Relaxed surfaces of BAl5O5 (R3)

Miller indices refer to the conventional cell with roughly a = 5.5 Å, c = 14.7 Å. A slab's termination, or an adsorbate's site, needn't be the most stable one. Unless it was free, the lattice is the bulk crystal's, which may come from another functional.

A (0001) slab (10 Al, 2 B and 10 O atoms), relaxed in r2SCAN with the first 11 atoms held:
22
Lattice="5.5329 0 0 -2.7665 4.7917 0 0 0 22.3619" pbc="T T F"
Al 0 0 9.129
O 0.583 1.669 9.336
O -1.612 3.452 9.336
O 1.029 4.462 9.336
Al 0 3.194 10.164
B 0 3.194 12.198
O 2.766 1.597 12.319
O 0 0 12.53
Al 3.721 0.118 12.717
Al 1.008 1.51 12.717
Al 3.57 3.163 12.717
B 0 0 6.962
O 0 3.194 7.074
O 2.766 1.597 7.346
Al 0.968 1.723 7.442
Al -1.758 3.092 7.442
Al 0.791 4.768 7.442
Al 0 3.194 14.375
O 3.357 0.071 14.592
O 1.15 1.849 14.592
O 3.793 2.872 14.592
Al 2.766 1.597 15.348

A (10-17) slab (30 Al, 6 B and 30 O atoms), relaxed in r2SCAN with the first 24 atoms held:
66
Lattice="5.5329 0 0 -2.7665 12.3467 0 0 0 25.9658" pbc="T T F"
O 0 3.032 10.874
O 0.583 8.173 11.026
Al 0.804 4.586 11.395
Al 2.766 11.482 11.662
B 2.766 4.338 11.852
Al 0 9.597 11.921
O -1.737 9.983 11.874
Al 3.775 6.083 12.097
O 1.154 10.898 12.302
O 0 5.836 12.42
Al 0.954 7.344 12.687
O 2.766 7.371 12.907
O 0.583 0.165 13.059
Al -1.963 8.926 13.428
Al 2.766 3.475 13.694
O 3.796 1.976 13.907
B 0 8.677 13.885
Al 0 1.589 13.954
Al 1.008 10.422 14.129
O 1.154 2.89 14.335
O 2.766 10.175 14.453
Al -1.812 11.683 14.72
O 0 11.71 14.94
O 3.35 4.504 15.091
O -1.932 12.099 6.868
Al 3.513 8.098 7.512
O 3.83 1.315 7.632
Al 0.05 1 7.696
B -0.015 7.812 7.675
Al 0.901 9.52 8.033
O 2.703 9.634 8.019
O 1.044 2.401 8.196
Al 2.766 2.55 8.196
Al -1.778 11.093 8.298
O 0.048 11.002 8.65
O 3.432 3.953 8.945
Al 3.652 0.132 9.227
Al -0.006 7.124 9.619
B -2.721 12.307 9.751
Al 2.747 5.322 9.868
O 1.004 5.621 9.87
O 2.782 1.642 9.984
Al 0.915 1.727 10.049
O 3.904 6.587 10.295
Al 3.747 3.069 10.703
Al 3.576 0.906 15.477
Al 0.017 7.902 15.762
B 0.011 0.678 15.891
Al 2.851 5.869 16.132
O 1.482 6.969 16.143
Al 1.046 2.411 16.186
O -1.322 6.971 16.377
O 2.788 2.132 16.484
Al 3.768 3.62 16.863
O 0.064 3.632 17.058
O 0.406 8.877 17.338
Al 2.662 11.882 17.541
Al 1.487 7.54 17.953
Al -0.022 10.422 17.986
O -1.601 10.901 18.028
B 2.884 4.942 18.069
Al 0.918 4.814 18.176
Al 3.999 6.678 18.29
O 1.18 11.537 18.282
O 0.212 6.422 18.622
O 2.945 7.987 18.714
